Relaxed structures from a DFT study of Al(CH3)2 adsorbed on Al-terminated RuAl(100) precovered with 22.3 Ru per nm²

They can include metastable forms and reference structures, such as a clean host or a free molecule. Learned potentials proposed many of the starting structures, and made any amorphous part.

A slab (Al49C2H6Ru60, net moment 0.5 μB), relaxed in rev-vdW-DF2 with the first 48 atoms held:
117
Lattice="10.7907 0 0 -4.1503 9.9606 0 0 0 30" pbc="T T F"
Al 0 0 6
Al 4.15 0.83 6
Al 8.3 1.66 6
Al 1.66 2.49 6
Al 5.81 3.32 6
Al -0.83 4.15 6
Al 3.32 4.98 6
Al 7.471 5.81 6
Al 0.83 6.64 6
Al 4.98 7.471 6
Al -1.66 8.3 6
Al 2.49 9.131 6
Ru 2.075 0.415 7.496
Ru 6.225 1.245 7.496
Ru -0.415 2.075 7.496
Ru 3.735 2.905 7.496
Ru 7.886 3.735 7.496
Ru 1.245 4.565 7.496
Ru 5.395 5.395 7.496
Ru -1.245 6.225 7.496
Ru 2.905 7.056 7.496
Ru 7.055 7.886 7.496
Ru 0.415 8.716 7.496
Ru 4.565 9.546 7.496
Al 0 0 8.993
Al 4.15 0.83 8.993
Al 8.3 1.66 8.993
Al 1.66 2.49 8.993
Al 5.81 3.32 8.993
Al -0.83 4.15 8.993
Al 3.32 4.98 8.993
Al 7.471 5.81 8.993
Al 0.83 6.64 8.993
Al 4.98 7.471 8.993
Al -1.66 8.3 8.993
Al 2.49 9.131 8.993
Ru 2.075 0.415 10.489
Ru 6.225 1.245 10.489
Ru -0.415 2.075 10.489
Ru 3.735 2.905 10.489
Ru 7.886 3.735 10.489
Ru 1.245 4.565 10.489
Ru 5.395 5.395 10.489
Ru -1.245 6.225 10.489
Ru 2.905 7.056 10.489
Ru 7.055 7.886 10.489
Ru 0.415 8.716 10.489
Ru 4.565 9.546 10.489
Al -1.662 8.304 11.948
Al 10.752 0.032 11.973
Al 4.164 0.812 11.965
Al 8.305 1.667 11.996
Al 1.645 2.504 11.967
Al 5.851 3.3 11.973
Al -0.828 4.151 11.987
Al 3.325 4.98 11.957
Al 7.486 5.8 11.964
Al 0.835 6.638 11.964
Al 4.956 7.474 11.968
Al 2.485 9.121 11.983
Ru 2.042 0.422 13.433
Ru 3.782 2.888 13.435
Ru 7.023 7.914 13.428
Ru 6.242 1.218 13.528
Ru 7.909 3.735 13.545
Ru 1.265 4.587 13.495
Ru 5.423 5.368 13.452
Ru -1.231 6.255 13.48
Ru 2.89 7.028 13.501
Ru 0.399 8.689 13.49
Ru 4.525 9.554 13.527
Ru -0.431 2.108 13.562
Al 4.124 0.798 14.825
Al 1.734 2.501 14.8
Al 3.414 4.917 14.842
Al 7.473 5.882 14.815
Al 4.974 7.444 14.829
Al -1.743 8.348 14.827
Al 10.737 0.005 14.9
Al 5.848 3.276 14.94
Al -0.779 4.283 14.923
Al 2.421 9.035 14.936
Al 8.273 1.655 15.005
Al 0.827 6.634 14.971
Ru 2.039 0.492 16.453
Ru -0.214 2.277 16.482
Ru 3.75 2.761 16.484
Ru 5.525 5.453 16.503
Ru 6.932 7.891 16.503
Ru 6.018 0.96 16.645
Ru 7.997 4.053 16.566
Ru 1.573 4.414 16.57
Ru -1.49 6.494 16.593
Ru 3.122 6.804 16.576
Ru 0.101 8.818 16.579
Ru 4.389 9.309 16.612
Ru 8.304 1.735 17.573
Ru 0.82 6.6 17.57
Ru 10.642 0.156 17.748
Ru 5.954 3.222 17.684
Ru -0.606 4.385 17.797
Ru 2.265 8.782 17.92
Ru 3.621 4.784 18.07
Ru 5.03 7.305 18.133
Ru -1.947 8.498 18.112
Ru 3.87 0.788 18.191
Ru 1.821 2.386 18.15
Ru 7.391 6.048 18.166
Al -0.593 2.24 19.4
H 3.688 1.212 20.034
C 2.712 1.873 19.998
H 3.06 2.793 20.494
H 2.044 1.306 20.662
C -0.832 2.167 21.354
H 8.907 2.362 21.613
H 10.225 1.172 21.744
H -0.208 2.919 21.859

A slab (Al49C2H6Ru60, net moment 7.1 μB), relaxed in rev-vdW-DF2 with the first 48 atoms held:
117
Lattice="10.7907 0 0 -4.1503 9.9606 0 0 0 30" pbc="T T F"
Al 0 0 6
Al 4.15 0.83 6
Al 8.3 1.66 6
Al 1.66 2.49 6
Al 5.81 3.32 6
Al -0.83 4.15 6
Al 3.32 4.98 6
Al 7.471 5.81 6
Al 0.83 6.64 6
Al 4.98 7.471 6
Al -1.66 8.3 6
Al 2.49 9.131 6
Ru 2.075 0.415 7.496
Ru 6.225 1.245 7.496
Ru -0.415 2.075 7.496
Ru 3.735 2.905 7.496
Ru 7.886 3.735 7.496
Ru 1.245 4.565 7.496
Ru 5.395 5.395 7.496
Ru -1.245 6.225 7.496
Ru 2.905 7.056 7.496
Ru 7.055 7.886 7.496
Ru 0.415 8.716 7.496
Ru 4.565 9.546 7.496
Al 0 0 8.993
Al 4.15 0.83 8.993
Al 8.3 1.66 8.993
Al 1.66 2.49 8.993
Al 5.81 3.32 8.993
Al -0.83 4.15 8.993
Al 3.32 4.98 8.993
Al 7.471 5.81 8.993
Al 0.83 6.64 8.993
Al 4.98 7.471 8.993
Al -1.66 8.3 8.993
Al 2.49 9.131 8.993
Ru 2.075 0.415 10.489
Ru 6.225 1.245 10.489
Ru -0.415 2.075 10.489
Ru 3.735 2.905 10.489
Ru 7.886 3.735 10.489
Ru 1.245 4.565 10.489
Ru 5.395 5.395 10.489
Ru -1.245 6.225 10.489
Ru 2.905 7.056 10.489
Ru 7.055 7.886 10.489
Ru 0.415 8.716 10.489
Ru 4.565 9.546 10.489
Al -0.002 0.002 11.97
Al 4.152 0.828 11.97
Al 8.302 1.661 11.972
Al 1.657 2.491 11.97
Al 5.812 3.321 11.971
Al -0.831 4.149 11.972
Al 3.319 4.982 11.97
Al 7.47 5.808 11.971
Al 0.832 6.641 11.972
Al 4.978 7.47 11.97
Al -1.657 8.3 11.97
Al 2.49 9.128 11.973
Ru 2.073 0.416 13.477
Ru 6.227 1.245 13.483
Ru -0.415 2.075 13.492
Ru 3.733 2.904 13.477
Ru 7.886 3.735 13.492
Ru 1.245 4.562 13.486
Ru 5.393 5.396 13.488
Ru -1.244 6.223 13.483
Ru 2.908 7.053 13.491
Ru 7.055 7.887 13.477
Ru 0.415 8.715 13.485
Ru 4.568 9.546 13.486
Al 0.008 0 14.905
Al 4.143 0.839 14.894
Al 8.296 1.656 14.905
Al 1.662 2.482 14.905
Al 5.803 3.317 14.899
Al -0.828 4.155 14.905
Al 3.319 4.967 14.903
Al 7.47 5.817 14.898
Al 0.831 6.633 14.903
Al 4.992 7.476 14.903
Al -1.672 8.303 14.894
Al 2.497 9.132 14.903
Ru 6.203 1.232 16.546
Ru -0.415 2.075 16.549
Ru 3.726 2.894 16.549
Ru 7.879 3.739 16.539
Ru 1.25 4.548 16.549
Ru 5.396 5.395 16.546
Ru -1.243 6.25 16.546
Ru 2.912 7.05 16.533
Ru 7.061 7.897 16.549
Ru 0.398 8.727 16.479
Ru 4.582 9.546 16.549
Ru 2.1 0.398 16.564
Ru -0.003 0.015 18.027
Ru 8.298 1.672 18.008
Ru 1.644 2.486 18.028
Ru 5.813 3.323 18.003
Ru -0.843 4.147 18.008
Ru 3.331 4.979 18.017
Ru 7.468 5.806 18.004
Ru 0.835 6.675 18.004
Ru 4.985 7.46 18.017
Ru 2.459 9.111 18.005
Ru 4.166 0.836 18.103
Ru -1.661 8.282 18.102
Al 0.423 8.708 19.451
C 4.22 0.917 20.267
C -1.721 8.198 20.265
H -2.169 7.211 20.449
H 4.964 1.704 20.455
H 3.214 1.244 20.572
H -2.404 9.004 20.572
H 4.513 0.132 21.018
H -0.884 8.219 21.016

A slab (Al49C2H6Ru60, net moment 7 μB), relaxed in rev-vdW-DF2 with the first 48 atoms held:
117
Lattice="10.7907 0 0 -4.1503 9.9606 0 0 0 30" pbc="T T F"
Al 0 0 6
Al 4.15 0.83 6
Al 8.3 1.66 6
Al 1.66 2.49 6
Al 5.81 3.32 6
Al -0.83 4.15 6
Al 3.32 4.98 6
Al 7.471 5.81 6
Al 0.83 6.64 6
Al 4.98 7.471 6
Al -1.66 8.3 6
Al 2.49 9.131 6
Ru 2.075 0.415 7.496
Ru 6.225 1.245 7.496
Ru -0.415 2.075 7.496
Ru 3.735 2.905 7.496
Ru 7.886 3.735 7.496
Ru 1.245 4.565 7.496
Ru 5.395 5.395 7.496
Ru -1.245 6.225 7.496
Ru 2.905 7.056 7.496
Ru 7.055 7.886 7.496
Ru 0.415 8.716 7.496
Ru 4.565 9.546 7.496
Al 0 0 8.993
Al 4.15 0.83 8.993
Al 8.3 1.66 8.993
Al 1.66 2.49 8.993
Al 5.81 3.32 8.993
Al -0.83 4.15 8.993
Al 3.32 4.98 8.993
Al 7.471 5.81 8.993
Al 0.83 6.64 8.993
Al 4.98 7.471 8.993
Al -1.66 8.3 8.993
Al 2.49 9.131 8.993
Ru 2.075 0.415 10.489
Ru 6.225 1.245 10.489
Ru -0.415 2.075 10.489
Ru 3.735 2.905 10.489
Ru 7.886 3.735 10.489
Ru 1.245 4.565 10.489
Ru 5.395 5.395 10.489
Ru -1.245 6.225 10.489
Ru 2.905 7.056 10.489
Ru 7.055 7.886 10.489
Ru 0.415 8.716 10.489
Ru 4.565 9.546 10.489
Al 4.148 0.832 11.974
Al 8.301 1.659 11.969
Al 1.667 2.489 11.971
Al 5.804 3.322 11.971
Al -0.829 4.151 11.969
Al 3.322 4.978 11.974
Al 7.469 5.813 11.97
Al 0.832 6.638 11.969
Al 4.982 7.47 11.971
Al -1.664 8.302 11.971
Al 2.488 9.133 11.968
Al -4.149 9.958 11.971
Ru 2.074 0.414 13.492
Ru 6.226 1.249 13.481
Ru -0.41 2.075 13.477
Ru 3.736 2.905 13.498
Ru 7.883 3.735 13.475
Ru 1.246 4.56 13.484
Ru 5.396 5.398 13.488
Ru -1.243 6.225 13.482
Ru 2.907 7.06 13.482
Ru 7.054 7.886 13.492
Ru 0.411 8.71 13.481
Ru 4.563 9.545 13.484
Al 10.778 0.003 14.903
Al 4.157 0.809 14.907
Al 8.317 1.667 14.892
Al 1.654 2.487 14.91
Al 5.821 3.324 14.9
Al -0.842 4.143 14.893
Al 3.315 5.002 14.908
Al 7.481 5.806 14.895
Al 0.836 6.626 14.889
Al 4.977 7.47 14.909
Al -1.661 8.302 14.906
Al 2.48 9.144 14.889
Ru 6.266 1.272 16.539
Ru 3.753 2.909 16.493
Ru 1.207 4.537 16.548
Ru 5.432 5.383 16.549
Ru -1.226 6.219 16.541
Ru 2.876 7.117 16.537
Ru 7.055 7.879 16.547
Ru 0.429 8.652 16.535
Ru 4.533 9.558 16.547
Ru 2.042 0.426 16.556
Ru -0.41 2.085 16.559
Ru 7.876 3.726 16.552
Ru 4.157 0.831 17.92
Ru 3.315 4.979 17.92
Ru 8.319 1.66 18.039
Ru -0.86 4.161 18.035
Ru 7.504 5.819 18.012
Ru 0.825 6.615 18.045
Ru 4.973 7.479 18.002
Ru -1.661 8.285 18.014
Ru 2.475 9.158 18.042
Ru 6.604 9.943 18.004
Ru 1.676 2.494 18.125
Ru 5.821 3.318 18.131
Al 3.735 2.907 19.42
H 6.526 3.458 20.146
C 1.73 2.497 20.332
C 5.477 3.253 20.492
H 1.353 1.492 20.564
H 0.992 3.273 20.574
H 5.569 2.345 21.104
H 2.538 2.657 21.098
H 5.218 4.133 21.099

A slab (Al49C2H6Ru60, net moment 0.5 μB), relaxed in rev-vdW-DF2 with the first 48 atoms held:
117
Lattice="10.7907 0 0 -4.1503 9.9606 0 0 0 30" pbc="T T F"
Al 0 0 6
Al 4.15 0.83 6
Al 8.3 1.66 6
Al 1.66 2.49 6
Al 5.81 3.32 6
Al -0.83 4.15 6
Al 3.32 4.98 6
Al 7.471 5.81 6
Al 0.83 6.64 6
Al 4.98 7.471 6
Al -1.66 8.3 6
Al 2.49 9.131 6
Ru 2.075 0.415 7.496
Ru 6.225 1.245 7.496
Ru -0.415 2.075 7.496
Ru 3.735 2.905 7.496
Ru 7.886 3.735 7.496
Ru 1.245 4.565 7.496
Ru 5.395 5.395 7.496
Ru -1.245 6.225 7.496
Ru 2.905 7.056 7.496
Ru 7.055 7.886 7.496
Ru 0.415 8.716 7.496
Ru 4.565 9.546 7.496
Al 0 0 8.993
Al 4.15 0.83 8.993
Al 8.3 1.66 8.993
Al 1.66 2.49 8.993
Al 5.81 3.32 8.993
Al -0.83 4.15 8.993
Al 3.32 4.98 8.993
Al 7.471 5.81 8.993
Al 0.83 6.64 8.993
Al 4.98 7.471 8.993
Al -1.66 8.3 8.993
Al 2.49 9.131 8.993
Ru 2.075 0.415 10.489
Ru 6.225 1.245 10.489
Ru -0.415 2.075 10.489
Ru 3.735 2.905 10.489
Ru 7.886 3.735 10.489
Ru 1.245 4.565 10.489
Ru 5.395 5.395 10.489
Ru -1.245 6.225 10.489
Ru 2.905 7.056 10.489
Ru 7.055 7.886 10.489
Ru 0.415 8.716 10.489
Ru 4.565 9.546 10.489
Al -1.659 8.297 11.948
Al 10.786 0.002 11.964
Al 4.135 0.84 11.964
Al 8.296 1.66 11.957
Al 1.658 2.49 11.987
Al 5.77 3.34 11.973
Al -0.815 4.136 11.967
Al 3.316 4.973 11.996
Al 7.456 5.828 11.965
Al 0.869 6.608 11.973
Al 4.985 7.48 11.983
Al 2.514 9.127 11.968
Ru 7.838 3.753 13.435
Ru -1.212 6.218 13.433
Ru 0.447 8.687 13.428
Ru 2.061 0.385 13.48
Ru 6.197 1.272 13.452
Ru -0.435 2.054 13.495
Ru 3.712 2.905 13.545
Ru 5.378 5.422 13.528
Ru 2.945 7.047 13.527
Ru 7.071 7.912 13.49
Ru 4.58 9.573 13.501
Ru 1.261 4.533 13.562
Al 4.149 0.758 14.815
Al 8.206 1.724 14.843
Al -0.904 4.14 14.8
Al 7.497 5.842 14.825
Al -1.577 8.253 14.827
Al 2.496 9.157 14.829
Al 1.609 2.358 14.923
Al 5.772 3.364 14.94
Al 0.884 6.636 14.9
Al 5.05 7.566 14.936
Al 0.003 0.006 14.971
Al 3.348 4.985 15.005
Ru 6.096 1.187 16.503
Ru 7.87 3.88 16.484
Ru 1.043 4.364 16.482
Ru -1.209 6.149 16.453
Ru 0.539 8.709 16.504
Ru 2.32 0.146 16.593
Ru -0.744 2.227 16.571
Ru 3.625 2.587 16.566
Ru 5.602 5.681 16.645
Ru 3.081 7.292 16.612
Ru 7.369 7.784 16.579
Ru 4.348 9.797 16.577
Ru 0.01 0.041 17.57
Ru 3.316 4.905 17.573
Ru 5.666 3.418 17.684
Ru 0.978 6.484 17.749
Ru 1.436 2.255 17.794
Ru 5.205 7.819 17.92
Ru 7.999 1.857 18.07
Ru -1.373 8.102 18.112
Ru 2.441 9.296 18.134
Ru 4.23 0.592 18.166
Ru -0.992 4.255 18.151
Ru 7.75 5.852 18.191
Al 1.423 4.399 19.4
C -1.883 4.769 19.998
H 7.929 5.425 20.035
H 8.564 3.848 20.497
H -1.216 5.338 20.661
C 1.657 4.455 21.355
H 2.694 4.196 21.62
H 1.447 5.462 21.748
H 0.987 3.738 21.854

A slab (Al49C2H6Ru60, net moment 7.1 μB), relaxed in rev-vdW-DF2 with the first 48 atoms held:
117
Lattice="10.7907 0 0 -4.1503 9.9606 0 0 0 30" pbc="T T F"
Al 0 0 6
Al 4.15 0.83 6
Al 8.3 1.66 6
Al 1.66 2.49 6
Al 5.81 3.32 6
Al -0.83 4.15 6
Al 3.32 4.98 6
Al 7.471 5.81 6
Al 0.83 6.64 6
Al 4.98 7.471 6
Al -1.66 8.3 6
Al 2.49 9.131 6
Ru 2.075 0.415 7.496
Ru 6.225 1.245 7.496
Ru -0.415 2.075 7.496
Ru 3.735 2.905 7.496
Ru 7.886 3.735 7.496
Ru 1.245 4.565 7.496
Ru 5.395 5.395 7.496
Ru -1.245 6.225 7.496
Ru 2.905 7.056 7.496
Ru 7.055 7.886 7.496
Ru 0.415 8.716 7.496
Ru 4.565 9.546 7.496
Al 0 0 8.993
Al 4.15 0.83 8.993
Al 8.3 1.66 8.993
Al 1.66 2.49 8.993
Al 5.81 3.32 8.993
Al -0.83 4.15 8.993
Al 3.32 4.98 8.993
Al 7.471 5.81 8.993
Al 0.83 6.64 8.993
Al 4.98 7.471 8.993
Al -1.66 8.3 8.993
Al 2.49 9.131 8.993
Ru 2.075 0.415 10.489
Ru 6.225 1.245 10.489
Ru -0.415 2.075 10.489
Ru 3.735 2.905 10.489
Ru 7.886 3.735 10.489
Ru 1.245 4.565 10.489
Ru 5.395 5.395 10.489
Ru -1.245 6.225 10.489
Ru 2.905 7.056 10.489
Ru 7.055 7.886 10.489
Ru 0.415 8.716 10.489
Ru 4.565 9.546 10.489
Al 0.002 0.001 11.97
Al 4.149 0.829 11.972
Al 8.301 1.661 11.968
Al 1.66 2.489 11.972
Al 5.81 3.322 11.97
Al -0.831 4.149 11.971
Al 3.322 4.98 11.97
Al 7.469 5.809 11.972
Al 0.83 6.641 11.968
Al 4.979 7.469 11.972
Al -1.659 8.303 11.97
Al 2.489 9.13 11.971
Ru 2.074 0.413 13.492
Ru 6.229 1.246 13.482
Ru -0.419 2.073 13.489
Ru 3.736 2.905 13.486
Ru 7.886 3.73 13.484
Ru 1.244 4.569 13.482
Ru 5.396 5.396 13.486
Ru -1.244 6.229 13.481
Ru 2.901 7.054 13.484
Ru 7.057 7.888 13.481
Ru 0.414 8.711 13.49
Ru 4.568 9.548 13.481
Al 4.159 0.828 14.892
Al 8.3 1.655 14.91
Al 1.655 2.497 14.892
Al 5.814 3.314 14.906
Al -0.83 4.154 14.895
Al 3.313 4.981 14.905
Al 7.483 5.812 14.893
Al 0.826 6.638 14.91
Al 4.978 7.482 14.893
Al -1.668 8.297 14.91
Al 2.495 9.131 14.895
Al 6.64 9.951 14.91
Ru 2.089 0.438 16.536
Ru 6.23 1.225 16.549
Ru -0.407 2.084 16.547
Ru 3.727 2.894 16.534
Ru 7.886 3.75 16.546
Ru 1.226 4.561 16.548
Ru 5.411 5.419 16.48
Ru 2.92 7.061 16.546
Ru 0.422 8.726 16.547
Ru -1.252 6.215 16.551
Ru 7.027 7.843 16.564
Ru 4.56 9.534 16.551
Ru 0.02 0.011 17.993
Ru 4.147 0.824 18.024
Ru 8.315 1.661 18.014
Ru 1.656 2.485 18.025
Ru 5.789 3.348 17.996
Ru -0.831 4.14 18.027
Ru 3.354 4.971 17.998
Ru 0.826 6.654 18.013
Ru -1.657 8.323 17.991
Ru 2.483 9.124 18.028
Ru 7.48 5.784 18.105
Ru 4.954 7.469 18.106
Al 5.383 5.378 19.448
C 7.558 5.728 20.267
C 4.881 7.517 20.27
H 8.35 4.988 20.456
H 3.892 7.958 20.466
H 7.88 6.736 20.571
H 5.686 8.205 20.569
H 6.774 5.429 21.016
H 4.917 6.679 21.019
